Relaxed structures: P63/mmc Na3P(0001) on P3221 SiO2(10-10)

4 cells of Na3P(0001) on 3 of SiO2(10-10), with [11-20] along [1-210]; the film is strained by −0.5% and −4.9% in the plane and +0.7% along its normal. The learned potential PET-MAD placed the film on the substrate, for up to three pairs of terminations. DFT then relaxed up to 6 Å on each side of the interface, with the rest of the substrate held and the rest of the film rigid, and the same atoms of each slab alone.

The interface (72 Na, 90 O, 24 P and 45 Si atoms), relaxed in r2SCAN+rVV10:
231
Lattice="4.874 0 0 0 16.1483 0 0 0 61.44" pbc="T T F"
O 4.473 4.505 6.753
O 4.473 9.888 6.753
O 4.473 15.271 6.753
Si 4.843 3.753 8.004
Si 4.843 9.136 8.004
Si 4.843 14.519 8.004
O 4.135 2.419 8.546
O 4.135 7.802 8.546
O 4.135 13.184 8.546
O 1.075 4.196 9.1
O 1.075 9.578 9.1
O 1.075 14.961 9.1
O 2.128 1.178 9.69
O 2.128 6.56 9.69
O 2.128 11.943 9.69
Si 3.595 1.794 9.935
Si 3.595 7.177 9.935
Si 3.595 12.559 9.935
Si 1.16 5.38 10.211
Si 1.16 10.763 10.211
Si 1.16 16.146 10.211
O 4.555 0.599 10.442
O 4.555 5.982 10.442
O 4.555 11.364 10.442
O 3.562 2.972 11.038
O 3.562 8.355 11.038
O 3.562 13.738 11.038
O 1.696 4.76 11.595
O 1.696 10.143 11.595
O 1.696 15.526 11.595
Si 2.619 3.579 12.198
Si 2.619 8.961 12.198
Si 2.619 14.344 12.198
O 1.676 2.396 12.762
O 1.676 7.778 12.762
O 1.676 13.161 12.762
O 3.544 4.193 13.363
O 3.544 9.575 13.363
O 3.544 14.958 13.363
O 4.529 1.19 13.931
O 4.529 6.573 13.931
O 4.529 11.956 13.931
Si 1.132 1.794 14.157
Si 1.132 7.177 14.157
Si 1.132 12.56 14.157
Si 3.569 0 14.457
Si 3.569 5.383 14.457
Si 3.569 10.765 14.457
O 2.092 0.604 14.683
O 2.092 5.987 14.683
O 2.092 11.37 14.683
O 1.107 2.984 15.251
O 1.107 8.367 15.251
O 1.107 13.75 15.251
O 4.112 4.779 15.849
O 4.112 10.161 15.849
O 4.112 15.544 15.849
Si 0.173 3.588 16.418
Si 0.173 8.971 16.418
Si 0.173 14.354 16.418
O 4.112 2.398 16.986
O 4.112 7.781 16.986
O 4.112 13.164 16.986
O 1.107 4.193 17.584
O 1.107 9.575 17.584
O 1.107 14.958 17.584
O 2.092 1.19 18.152
O 2.092 6.573 18.152
O 2.092 11.956 18.152
Si 3.569 1.794 18.378
Si 3.569 7.177 18.378
Si 3.569 12.56 18.378
Si 1.132 0 18.678
Si 1.132 5.383 18.678
Si 1.132 10.765 18.678
O 4.529 0.604 18.904
O 4.529 5.987 18.904
O 4.529 11.37 18.904
O 3.544 2.984 19.472
O 3.544 8.367 19.472
O 3.544 13.75 19.472
O 1.675 4.779 20.07
O 1.675 10.161 20.07
O 1.675 15.544 20.07
Si 2.61 3.588 20.639
Si 2.61 8.971 20.639
Si 2.61 14.354 20.639
O 1.675 2.398 21.207
O 1.675 7.781 21.207
O 1.675 13.164 21.207
O 3.544 4.193 21.805
O 3.544 9.575 21.805
O 3.544 14.958 21.805
O 4.529 1.19 22.373
O 4.529 6.573 22.373
O 4.529 11.956 22.373
Si 1.132 1.794 22.599
Si 1.132 7.177 22.599
Si 1.132 12.56 22.599
Si 3.559 0.011 22.882
Si 3.551 5.403 22.862
Si 3.601 10.731 22.941
O 2.086 0.613 23.122
O 2.067 5.963 23.101
O 2.126 11.382 23.151
O 1.036 2.994 23.638
O 1.209 8.36 23.71
O 1.056 13.741 23.747
O 4.134 4.876 24.247
O 4.166 10.013 24.306
O 4.073 15.585 24.281
Si 0.124 3.643 24.772
Si 0.095 14.394 24.898
Si 0.358 8.949 24.956
O 3.918 2.637 25.412
O 3.986 13.215 25.408
O 4.633 7.618 25.701
O 1.234 4.206 25.767
O 1.286 9.634 26.113
O 0.795 15.105 26.193
O 1.753 1.373 26.345
O 1.899 12.14 26.588
Si 3.139 2.104 26.714
O 3.306 5.683 26.706
Si 3.468 12.577 26.805
Si 2.023 4.786 27.003
O 4.337 11.197 27.028
Si 4.458 6.753 27.067
Si 1.073 10.859 27.209
Si 0.862 0.28 27.262
O 4.191 1.085 27.439
O 0.916 5.845 27.632
O 2.701 3.42 27.698
O 3.598 13.543 28.064
O 4.118 7.622 28.343
Na 1.087 13.696 28.264
Na 1.838 7.707 28.732
Na 3.888 9.734 28.813
Na 3.294 15.614 28.813
P 1.453 10.682 29.382
Na 3.35 3.358 29.985
Na 4.578 6.051 29.968
Na 3.427 12.766 30.217
Na 0.797 0.655 30.596
P 1.058 3.846 31.438
P 2.086 5.979 31.39
P 3.142 15.422 31.54
Na 1.581 8.839 31.599
Na 0.621 14.421 32.657
Na 2.879 1.866 32.793
Na 4.579 5.72 32.939
Na 0.48 3.182 34.276
Na 2.426 7.141 34.278
Na 2.897 15.267 34.328
Na 0.178 11.234 34.351
Na 0.247 0.436 35.775
P 2.682 1.75 35.775
Na 2.683 4.473 35.775
P 0.245 5.787 35.775
Na 0.247 8.51 35.775
P 2.682 9.824 35.775
Na 2.683 12.547 35.775
P 0.245 13.861 35.775
Na 0.246 3.135 37.248
Na 2.683 7.172 37.248
Na 0.246 11.209 37.248
Na 2.683 15.246 37.248
Na 2.681 1.796 38.696
Na 0.244 5.833 38.696
Na 2.681 9.87 38.696
Na 0.244 13.907 38.696
Na 0.243 0.459 40.17
P 0.245 3.182 40.171
Na 2.68 4.496 40.17
P 2.682 7.219 40.171
Na 0.243 8.533 40.17
P 0.245 11.257 40.171
Na 2.68 12.57 40.17
P 2.682 15.293 40.171
Na 2.681 1.797 41.646
Na 0.244 5.834 41.646
Na 2.681 9.871 41.646
Na 0.244 13.908 41.646
Na 0.246 3.135 43.096
Na 2.683 7.172 43.096
Na 0.246 11.209 43.096
Na 2.683 15.246 43.096
Na 0.247 0.436 44.571
P 2.682 1.75 44.571
Na 2.683 4.473 44.571
P 0.245 5.787 44.571
Na 0.247 8.51 44.571
P 2.682 9.824 44.571
Na 2.683 12.547 44.571
P 0.245 13.861 44.571
Na 0.246 3.135 46.044
Na 2.683 7.172 46.044
Na 0.246 11.209 46.044
Na 2.683 15.246 46.044
Na 2.681 1.796 47.492
Na 0.244 5.833 47.492
Na 2.681 9.87 47.492
Na 0.244 13.907 47.492
Na 0.243 0.459 48.966
P 0.245 3.182 48.968
Na 2.68 4.496 48.966
P 2.682 7.219 48.968
Na 0.243 8.533 48.966
P 0.245 11.257 48.968
Na 2.68 12.57 48.966
P 2.682 15.293 48.968
Na 2.684 1.789 50.429
Na 0.247 5.826 50.429
Na 2.684 9.864 50.429
Na 0.247 13.9 50.429
Na 0.251 3.12 51.848
Na 2.688 7.157 51.848
Na 0.251 11.194 51.848
Na 2.688 15.232 51.848
Na 0.248 0.411 53.258
P 2.682 1.725 53.335
Na 2.685 4.448 53.258
P 0.245 5.762 53.335
Na 0.248 8.485 53.258
P 2.682 9.799 53.335
Na 2.685 12.522 53.258
P 0.245 13.836 53.335
Na 0.251 3.141 54.791
Na 2.688 7.178 54.791
Na 0.251 11.215 54.791
Na 2.688 15.253 54.791

The strained slab of P63/mmc Na3P(0001) alone (72 Na and 24 P atoms), relaxed in r2SCAN+rVV10:
96
Lattice="4.874 0 0 0 16.1483 0 0 0 38.4" pbc="T T F"
Na 4.478 3.873 6.779
Na 2.037 7.897 6.775
Na 4.479 11.958 6.779
Na 2.041 15.979 6.779
P 4.479 1.241 8.193
Na 2.042 2.557 8.244
P 2.04 5.277 8.192
P 4.48 9.315 8.188
Na 2.044 10.631 8.223
P 2.042 13.352 8.191
Na 4.476 6.595 8.254
Na 4.479 14.669 8.258
Na 4.481 3.887 9.705
Na 2.041 7.934 9.702
Na 4.485 11.953 9.705
Na 2.042 16.002 9.706
Na 4.48 1.18 11.123
Na 2.044 5.218 11.121
Na 4.479 9.252 11.123
Na 2.047 13.288 11.121
Na 2.045 2.511 12.611
P 4.481 3.825 12.611
Na 4.482 6.548 12.611
P 2.044 7.862 12.611
Na 2.045 10.585 12.611
P 4.481 11.899 12.611
Na 4.482 14.622 12.611
P 2.044 15.936 12.611
Na 4.482 1.172 14.084
Na 2.045 5.21 14.084
Na 4.482 9.246 14.084
Na 2.045 13.284 14.084
Na 4.479 3.871 15.532
Na 2.042 7.908 15.532
Na 4.479 11.945 15.532
Na 2.042 15.982 15.532
P 4.48 1.22 17.008
Na 2.042 2.534 17.007
P 2.043 5.257 17.008
Na 4.479 6.571 17.007
P 4.48 9.294 17.008
Na 2.042 10.608 17.007
P 2.043 13.331 17.008
Na 4.479 14.645 17.007
Na 4.479 3.872 18.483
Na 2.042 7.909 18.483
Na 4.479 11.946 18.483
Na 2.042 15.983 18.483
Na 4.482 1.173 19.932
Na 2.045 5.21 19.932
Na 4.482 9.247 19.932
Na 2.045 13.284 19.932
Na 2.045 2.511 21.407
P 4.481 3.825 21.407
Na 4.482 6.548 21.407
P 2.044 7.862 21.407
Na 2.045 10.585 21.407
P 4.481 11.899 21.407
Na 4.482 14.622 21.407
P 2.044 15.936 21.407
Na 4.482 1.172 22.88
Na 2.045 5.21 22.88
Na 4.482 9.246 22.88
Na 2.045 13.284 22.88
Na 4.479 3.871 24.328
Na 2.042 7.908 24.328
Na 4.479 11.945 24.328
Na 2.042 15.982 24.328
P 4.48 1.22 25.804
Na 2.042 2.534 25.803
P 2.043 5.257 25.804
Na 4.479 6.571 25.803
P 4.48 9.294 25.804
Na 2.042 10.608 25.803
P 2.043 13.331 25.804
Na 4.479 14.645 25.803
Na 4.483 3.864 27.266
Na 2.046 7.901 27.266
Na 4.483 11.938 27.266
Na 2.046 15.976 27.266
Na 4.487 1.158 28.684
Na 2.05 5.195 28.684
Na 4.487 9.232 28.684
Na 2.05 13.27 28.684
Na 2.047 2.486 30.094
Na 4.484 6.523 30.094
Na 2.047 10.56 30.094
Na 4.484 14.597 30.094
P 4.481 3.8 30.172
P 2.044 7.837 30.172
P 4.481 11.874 30.172
P 2.044 15.911 30.172
Na 4.487 1.179 31.627
Na 2.05 5.216 31.627
Na 4.487 9.253 31.627
Na 2.05 13.29 31.627

The interface (72 Na, 90 O, 24 P and 45 Si atoms), relaxed in r2SCAN+rVV10:
231
Lattice="4.874 0 0 0 16.1483 0 0 0 60.48" pbc="T T F"
O 0.984 3.945 7.265
O 0.984 9.328 7.265
O 0.984 14.711 7.265
O 2.753 0.761 7.503
O 2.753 6.143 7.503
O 2.753 11.526 7.503
Si 1.468 5.165 8.054
Si 1.468 10.547 8.054
Si 1.468 15.93 8.054
Si 3.839 1.584 8.272
Si 3.839 6.967 8.272
Si 3.839 12.349 8.272
O 0.406 1.032 8.36
O 0.406 6.415 8.36
O 0.406 11.797 8.36
O 3.558 2.802 9.216
O 3.558 8.185 9.216
O 3.558 13.568 9.216
O 1.97 4.863 9.618
O 1.97 10.246 9.618
O 1.97 15.629 9.618
Si 2.636 3.586 10.313
Si 2.636 8.969 10.313
Si 2.636 14.352 10.313
O 1.626 2.469 10.888
O 1.626 7.852 10.888
O 1.626 13.235 10.888
O 3.572 4.16 11.5
O 3.572 9.543 11.5
O 3.572 14.926 11.5
O 4.532 1.18 12.023
O 4.532 6.563 12.023
O 4.532 11.946 12.023
Si 1.129 1.802 12.268
Si 1.129 7.185 12.268
Si 1.129 12.568 12.268
Si 3.569 0 12.569
Si 3.569 5.383 12.569
Si 3.569 10.765 12.569
O 2.092 0.604 12.795
O 2.092 5.987 12.795
O 2.092 11.37 12.795
O 1.107 2.984 13.363
O 1.107 8.367 13.363
O 1.107 13.75 13.363
O 4.112 4.779 13.961
O 4.112 10.161 13.961
O 4.112 15.544 13.961
Si 0.173 3.588 14.529
Si 0.173 8.971 14.529
Si 0.173 14.354 14.529
O 4.112 2.398 15.097
O 4.112 7.781 15.097
O 4.112 13.164 15.097
O 1.107 4.193 15.695
O 1.107 9.575 15.695
O 1.107 14.958 15.695
O 2.092 1.19 16.264
O 2.092 6.573 16.264
O 2.092 11.956 16.264
Si 3.569 1.794 16.49
Si 3.569 7.177 16.49
Si 3.569 12.56 16.49
Si 1.132 0 16.79
Si 1.132 5.383 16.79
Si 1.132 10.765 16.79
O 4.529 0.604 17.015
O 4.529 5.987 17.015
O 4.529 11.37 17.015
O 3.544 2.984 17.584
O 3.544 8.367 17.584
O 3.544 13.75 17.584
O 1.675 4.779 18.182
O 1.675 10.161 18.182
O 1.675 15.544 18.182
Si 2.61 3.588 18.75
Si 2.61 8.971 18.75
Si 2.61 14.354 18.75
O 1.675 2.398 19.318
O 1.675 7.781 19.318
O 1.675 13.164 19.318
O 3.544 4.193 19.916
O 3.544 9.575 19.916
O 3.544 14.958 19.916
O 4.529 1.19 20.485
O 4.529 6.573 20.485
O 4.529 11.956 20.485
Si 1.132 1.794 20.71
Si 1.132 7.177 20.71
Si 1.132 12.56 20.71
Si 3.569 0 21.011
Si 3.569 5.383 21.011
Si 3.569 10.765 21.011
O 2.092 0.604 21.236
O 2.092 5.987 21.236
O 2.092 11.37 21.236
O 1.107 2.984 21.805
O 1.107 8.367 21.805
O 1.107 13.75 21.805
O 4.077 4.734 22.398
O 4.157 10.164 22.41
O 4.133 15.592 22.399
Si 0.079 3.489 22.938
Si 0.07 8.845 22.943
Si 0.165 14.391 22.957
O 3.894 7.623 23.155
O 4 2.29 23.474
O 4.003 13.252 23.455
O 0.964 3.981 24.175
O 0.99 14.995 24.208
O 0.838 9.078 24.35
O 1.934 6.343 24.358
O 1.839 12.003 24.35
Si 3.363 7.044 24.561
Si 3.304 12.593 24.727
O 2.14 1.109 24.866
Si 3.537 1.903 24.985
Si 0.962 5.286 25.112
O 4.389 6.006 25.237
O 4.229 11.332 25.213
Si 1.079 0.004 25.35
O 3.095 8.336 25.533
O 4.568 0.8 25.641
Si 0.898 11.593 25.604
Si 1.536 8.805 25.815
O 3.556 3.237 25.91
O 3.152 13.598 25.99
O 1.567 10.361 26.42
O 1.487 4.807 26.543
O 0.801 12.815 26.661
O 1.465 15.394 26.749
O 0.966 7.897 26.955
Si 2.611 3.783 27.236
Si 1.997 13.855 27.162
O 2.011 2.379 27.712
Na 4.741 2.219 27.849
Na 3.738 7.669 27.756
Na 4.086 11.565 28.063
Na 1.058 6.159 28.413
Na 2.315 0.371 28.563
Na 1.614 9.788 28.761
P 3.499 4.947 28.882
P 2.363 13.485 29.239
Na 4.773 14.745 29.437
Na 2.147 2.697 29.939
P 4.13 9.336 30.062
P 4.632 1.084 30.388
Na 4.348 11.833 31.167
Na 4.522 3.794 31.27
Na 1.813 8.312 31.278
Na 2.18 0.002 31.508
Na 2.122 5.377 32.93
Na 4.325 9.287 32.876
Na 1.992 13.353 32.936
Na 4.538 1.202 33.046
Na 2.031 2.587 34.375
P 4.467 3.901 34.375
Na 4.468 6.624 34.375
P 2.03 7.938 34.375
Na 2.031 10.661 34.375
P 4.467 11.975 34.375
Na 4.468 14.698 34.375
P 2.03 16.012 34.375
Na 4.468 1.249 35.848
Na 2.031 5.286 35.848
Na 4.468 9.323 35.848
Na 2.031 13.36 35.848
Na 4.466 3.947 37.296
Na 2.029 7.984 37.296
Na 4.466 12.021 37.296
Na 2.029 16.058 37.296
P 4.467 1.296 38.772
Na 2.028 2.61 38.771
P 2.03 5.333 38.772
Na 4.465 6.647 38.771
P 4.467 9.371 38.772
Na 2.028 10.684 38.771
P 2.03 13.408 38.772
Na 4.465 14.721 38.771
Na 4.466 3.948 40.247
Na 2.029 7.985 40.247
Na 4.466 12.022 40.247
Na 2.029 16.059 40.247
Na 4.468 1.249 41.696
Na 2.031 5.286 41.696
Na 4.468 9.323 41.696
Na 2.031 13.36 41.696
Na 2.031 2.587 43.171
P 4.467 3.901 43.171
Na 4.468 6.624 43.171
P 2.03 7.938 43.171
Na 2.031 10.661 43.171
P 4.467 11.975 43.171
Na 4.468 14.698 43.171
P 2.03 16.012 43.171
Na 4.468 1.249 44.644
Na 2.031 5.286 44.644
Na 4.468 9.323 44.644
Na 2.031 13.36 44.644
Na 4.466 3.947 46.092
Na 2.029 7.984 46.092
Na 4.466 12.021 46.092
Na 2.029 16.058 46.092
P 4.467 1.296 47.568
Na 2.028 2.61 47.567
P 2.03 5.333 47.568
Na 4.465 6.647 47.567
P 4.467 9.371 47.568
Na 2.028 10.684 47.567
P 2.03 13.408 47.568
Na 4.465 14.721 47.567
Na 4.469 3.941 49.029
Na 2.032 7.978 49.029
Na 4.469 12.015 49.029
Na 2.032 16.052 49.029
Na 4.473 1.234 50.448
Na 2.036 5.272 50.448
Na 4.473 9.309 50.448
Na 2.036 13.346 50.448
Na 2.033 2.562 51.858
P 4.467 3.876 51.935
Na 4.47 6.599 51.858
P 2.03 7.913 51.935
Na 2.033 10.636 51.858
P 4.467 11.95 51.935
Na 4.47 14.673 51.858
P 2.03 15.987 51.935
Na 4.473 1.256 53.391
Na 2.036 5.293 53.391
Na 4.473 9.33 53.391
Na 2.036 13.367 53.391
